Relaxed crystal structures

LiTi2O4 (P-1), relaxed in r2SCAN+U:
{"group": "P-1", "cell": {"a": 2.992, "b": 5.193, "c": 9.986, "alpha": 104.92, "beta": 90.59, "gamma": 90.26}, "sites": [["Li", "1a", 0, 0, 0], ["Li", "1h", 0.5, 0.5, 0.5], ["Ti", "2i", 0.0068, 0.4999, 0.2316], ["Ti", "2i", 0.4912, 0.9872, 0.7301], ["O", "2i", 0.01, 0.7961, 0.152], ["O", "2i", 0.0108, 0.74, 0.6377], ["O", "2i", 0.4998, 0.3065, 0.6537], ["O", "2i", 0.4998, 0.7309, 0.8634]]}
